Relaxed crystal structures

NiRh3 (Pm-3m), relaxed in r2SCAN:
{"group": "Pm-3m", "cell": {"a": 3.746}, "sites": [["Rh", "3c", 0, 0.5, 0.5], ["Ni", "1a", 0, 0, 0]]}

Ni3Ir (Pm-3m), relaxed in r2SCAN:
{"group": "Pm-3m", "cell": {"a": 3.598}, "sites": [["Ni", "3c", 0, 0.5, 0.5], ["Ir", "1a", 0, 0, 0]]}
